Sr6Bi3IBr2 (C2/m)

This crystal was built from Sr2BiI (R-3m; itself a constructed crystal) by replacing 66.7% of the I by Br in an ordered pattern.

Method
HSE06: hybrid DFT (our DFT code), gave the structure
r2SCAN: meta-GGA DFT (our DFT code), relaxed for itself
PET-OMat-S: machine-learned potential, relaxed for itself

Computing times, on virtual CPUs of a shared AMD EPYC server
Method | k-points | One run
HSE06 (our DFT code) | 3×4×4 | 1.9 min on 4 CPUs
r2SCAN (our DFT code) | 3×4×4 | 2 min on 1 CPU
HISS (our DFT code) | 2×2×2 | 1.8 min on 1 CPU
PET-OMat-S | n/a | under 1 s on 1 CPU
One run is the wall time to compute the 12-atom cell from scratch, at fixed geometry with those k-points, plus any analysis of its bands, orbitals and charges, which differs between methods. Semilocal runs correct the energies, forces and stresses of HISS (our DFT code) for a coarse k-mesh, and a single run's time leaves them out.

Spin-orbit coupling is left out of the properties listed below, though the crystal holds Bi and I. The formation energy's elemental references include the Br2 molecule and the I2 molecule.

Structure
The crystal is monoclinic (C2/m). Its primitive cell in extended XYZ format, in Å:
12
Lattice="0 -2.8237 7.6405 7.3254 -4.2317 0.0014 7.3254 4.2317 -0.0014" pbc="T T T"
Sr 9.729 0.018 5.947
Sr 7.364 -4.214 5.949
Sr 4.884 -0.047 5.936
Sr 7.364 1.39 1.692
Sr 4.884 -2.777 1.704
Sr 9.729 -2.842 1.693
Br 2.44 -1.412 3.82
Br 7.327 -1.412 3.82
I 12.209 -1.412 3.82
Bi 14.623 0 0
Bi 4.884 0 0
Bi 9.795 0 0

Properties
Property | Method and value
Band gap (eV) | HSE06 gives 1.30, r2SCAN gives 1.14
Formation energy (eV/atom) | HSE06 gives −1.494, r2SCAN gives −1.603, PET-OMat-S gives −1.343
Volume per atom (Å³) | HSE06 gives 39.47, r2SCAN gives 39.20, PET-OMat-S gives 40.10
Bulk modulus (GPa) | PET-OMat-S gives 19

In HSE06 the gap is direct in this ordered cell. PBEsol in our DFT code disagrees on the band gap, giving 0.65 eV. r2SCAN-L in the program VASP has no result, as it failed a test of convergence.

Stability
At 0 K, HSE06 finds no imaginary vibration at the zone centre. Its HSE06 energy of mixing from Sr2BiI and Sr2BiBr in the R-3m structure is +4 meV/atom.